Relaxed structures from a DFT study of the aqueous cleavage of the Ge-Si bond of Ge(SiH3)(OH)2-SiH3 (a cluster model of SiGe) by NH2O⁻; 3 further explicit waters

They can include metastable forms and fragments. Learned potentials proposed many of the starting structures.

The reactants' complex (1 Ge, 16 H, 1 N, 6 O and 2 Si atoms, charge -1, singlet), relaxed in B3LYP-D4 in a continuum of water:
26
pbc="F F F"
O 0.821 -1.287 1.026
Ge 0.481 -0.577 -0.647
O -0.559 0.828 -0.355
Si -0.751 -2.253 -1.867
Si 2.652 0.05 -1.484
O -2.146 0.376 1.667
N -1.575 -0.751 2.33
O -2.551 1.119 -2.052
O 0.702 2.719 0.936
O 2.176 0.774 2.34
H -0.027 -1.207 1.552
H -1.534 0.553 0.876
H -2.047 -2.508 -1.185
H -1.023 -1.808 -3.26
H 0.013 -3.528 -1.924
H 2.592 0.203 -2.962
H 3.659 -0.994 -1.159
H 3.083 1.341 -0.889
H -2.295 -1.479 2.335
H -1.447 -0.473 3.307
H -1.768 1.014 -1.426
H -2.153 1.236 -2.927
H 0.043 3.136 1.51
H 0.191 2.011 0.418
H 1.755 -0.018 1.934
H 1.705 1.521 1.906

The products' complex (1 Ge, 16 H, 1 N, 6 O and 2 Si atoms, charge -1, singlet), relaxed in B3LYP-D4 in a continuum of water:
26
pbc="F F F"
O -0.899 0.684 -0.038
Ge 0.215 0.229 1.212
O -0.678 -0.239 2.731
Si 1.963 1.756 1.801
Si 1.632 0.107 -2.853
O 1.122 -1.313 0.715
N 0.268 -2.401 0.317
O -2.264 -2.333 1.567
O -3.309 -0.28 0.005
O -0.534 3.117 -0.962
H 2.462 0.498 -1.69
H -1.336 -0.938 2.522
H 2.889 1.111 2.766
H 2.703 2.141 0.576
H 1.356 2.959 2.42
H 0.878 -1.132 -2.54
H 2.51 -0.139 -4.025
H 0.683 1.2 -3.176
H -0.663 2.177 -0.618
H -2.368 0.107 -0.035
H -1.4 -2.445 1.087
H -2.753 -1.685 1.008
H 0.781 -3.242 0.6
H -3.515 -0.544 -0.904
H -0.019 3.011 -1.775
H 0.278 -2.405 -0.71

An intermediate (1 Ge, 16 H, 1 N, 6 O and 2 Si atoms, charge -1, singlet), relaxed in B3LYP-D4 in a continuum of water:
26
pbc="F F F"
O -0.778 -0.819 -2.709
Ge -0.331 -0.574 -0.85
O -1.88 0.4 -0.559
Si 1.751 0.456 -1.467
Si -0.506 -2.856 -0.124
O 0.126 0.025 1.185
N -1.058 0.053 1.99
O -1.4 3.028 -1.025
O 2.076 -1.383 2.273
O 0.576 2.702 1.008
H -1.664 -1.198 -2.809
H -1.963 0.413 0.43
H 2.414 -0.386 -2.5
H 2.687 0.599 -0.324
H 1.511 1.798 -2.062
H 0.8 -3.544 -0.318
H -1.525 -3.586 -0.929
H -0.878 -2.969 1.311
H -0.914 0.779 2.698
H -1.099 -0.834 2.504
H -1.612 2.061 -0.92
H -0.971 3.093 -1.891
H 1.343 -0.838 1.856
H 2.884 -1.073 1.838
H -0.072 2.935 0.31
H 0.482 1.717 1.084

An intermediate (1 Ge, 16 H, 1 N, 6 O and 2 Si atoms, charge -1, singlet), relaxed in B3LYP-D4 in a continuum of water:
26
pbc="F F F"
O -1.093 0.384 -0.48
Ge -0.203 0.274 1.078
O -1.439 -0.168 2.292
Si 1.146 2.151 1.685
Si 1.004 2.214 -2.25
O 0.941 -1.165 0.905
N 0.316 -2.413 0.555
O -3.249 -1.156 -1.093
O 3.047 -0.634 -0.847
O -2.436 -2.521 1.217
H -0.538 0.94 -1.124
H -1.937 -0.977 2.013
H 1.457 2.045 3.131
H 2.382 2.105 0.875
H 0.358 3.371 1.406
H 1.405 3.619 -1.813
H 0.84 2.51 -3.737
H 2.427 1.654 -2.343
H -1.483 -2.609 0.953
H 2.318 -0.812 -0.212
H -4.045 -0.612 -1
H -2.494 -0.537 -0.927
H 0.851 -3.115 1.074
H 2.746 0.148 -1.343
H -2.859 -2.132 0.418
H 0.539 -2.564 -0.435

A reactant or product on its own (1 Ge, 7 H, 1 N, 3 O and 1 Si atoms, singlet), relaxed in B3LYP-D4 in a continuum of water:
13
pbc="F F F"
N 1.735 -0.711 1.003
O 0.702 -1.532 0.41
Ge -0.357 -0.446 -0.599
O 0.508 -0.393 -2.176
O -1.751 -1.516 -0.986
Si -0.731 1.65 0.502
H 2.615 -1.075 0.624
H 1.728 -0.961 1.996
H 0.352 0.433 -2.662
H -2.384 -1.585 -0.252
H -0.823 1.371 1.953
H -2 2.219 -0.007
H 0.406 2.545 0.193
